Relaxed structures: I41md NbP(001) on Im-3m Fe(110)

3 cells of NbP(001) on 6 of Fe(110), with [1-10] along [1-1-1]; the film is strained by +4.9% and −1.1% in the plane and −1.5% along its normal. The learned potential PET-MAD placed the film on the substrate, for up to three pairs of terminations. DFT then relaxed up to 6 Å on each side of the interface, with the rest of the substrate held and the rest of the film rigid, and the same atoms of each slab alone.

The strained slab of I41md NbP(001) alone (15 Nb and 15 P atoms), relaxed in r2SCAN+rVV10:
30
Lattice="4.9449 0 0 -2.4725 6.9932 0 0 0 25.6" pbc="T T F"
Nb 2.011 1.143 6.715
Nb -0.462 3.474 6.715
Nb 2.011 5.806 6.715
P 4.484 1.143 7.497
P 2.011 3.474 7.497
P -0.462 5.805 7.497
Nb 3.248 2.309 9.406
Nb 0.775 4.64 9.406
Nb -1.698 6.971 9.406
P 0.775 2.309 10.339
P 3.248 4.64 10.339
P 0.775 6.971 10.339
Nb 4.484 1.143 12.218
Nb 2.011 3.474 12.218
Nb -0.461 5.806 12.218
P 2.013 1.144 13.137
P -0.459 3.475 13.137
P 2.013 5.806 13.137
Nb 0.78 2.311 15.007
Nb 3.253 4.642 15.007
Nb 0.78 6.973 15.007
P 3.255 2.311 15.954
P 0.783 4.642 15.954
P -1.69 6.973 15.954
Nb 2.02 1.146 17.876
Nb -0.453 3.477 17.876
Nb 2.02 5.808 17.876
P 4.491 1.147 18.735
P 2.019 3.478 18.735
P -0.454 5.809 18.735
